Relaxed crystal structures

Ni2Mn3O8 (C2/m), relaxed in r2SCAN+U+rVV10:
{"group": "C2/m", "cell": {"a": 9.327, "b": 5.679, "c": 4.86, "beta": 96.22}, "sites": [["Ni", "4i", 0.2897, 0, 0.9463], ["Mn", "2a", 0, 0, 0], ["Mn", "4h", 0, 0.2563, 0.5], ["O", "4i", 0.1049, 0, 0.3486], ["O", "4i", 0.3906, 0, 0.6177], ["O", "8j", 0.1172, 0.2294, 0.8483]]}

Ni2Mn3O8 (P63mc), relaxed in r2SCAN+U+rVV10:
{"group": "P6_3mc", "cell": {"a": 5.688, "c": 9.294}, "sites": [["Ni", "2b", "1/3", "2/3", 0.94], ["Ni", "2b", "1/3", "2/3", 0.5384], ["Mn", "6c", 0.1633, 0.8367, 0.2567], ["O", "2a", 0, 0, 0.3626], ["O", "2b", "1/3", "2/3", 0.1534], ["O", "6c", 0.4838, 0.5162, 0.3754], ["O", "6c", 0.1588, 0.8412, 0.6524]]}

Ni3(AsO4)2 (Cmce), relaxed in r2SCAN+U+rVV10:
{"group": "Cmce", "cell": {"a": 5.904, "b": 11.241, "c": 8.147}, "sites": [["Ni", "4a", 0, 0, 0], ["Ni", "8e", 0.25, 0.133, 0.25], ["As", "8f", 0, 0.1245, 0.6159], ["O", "8f", 0, 0.0018, 0.7485], ["O", "8f", 0, 0.2467, 0.7357], ["O", "16g", 0.2374, 0.1213, 0.5003]]}

Ni3V2O8 (Cmce), relaxed in r2SCAN+U+rVV10:
{"group": "Cmce", "cell": {"a": 5.895, "b": 11.365, "c": 8.206}, "sites": [["Ni", "4a", 0, 0, 0], ["Ni", "8e", 0.25, 0.1305, 0.25], ["V", "8f", 0, 0.1242, 0.6189], ["O", "8f", 0, 1.0002, 0.7538], ["O", "8f", 0, 0.2509, 0.7318], ["O", "16g", 0.2352, 0.1193, 0.4992]]}
